Relaxed crystal structures

CdSnN2 (Pna21), relaxed in r2SCAN+rVV10:
{"group": "Pna2_1", "cell": {"a": 6.048, "b": 7.155, "c": 5.72}, "sites": [["Cd", "4a", 0.082, 0.624, 0.995], ["Sn", "4a", 0.0773, 0.1258, -0.0022], ["N", "4a", 0.0659, 0.1095, 0.3578], ["N", "4a", 0.0974, 0.6409, 0.3915]]}

Zn2SnGeN4 (I-42m), relaxed in r2SCAN+rVV10:
{"group": "I-42m", "cell": {"a": 4.597, "c": 9.281}, "sites": [["Ge", "2a", 0, 0, 0], ["Sn", "2b", 0, 0, 0.5], ["Zn", "4d", 0, 0.5, 0.25], ["N", "8i", 0.2316, 0.2316, 0.1204]]}
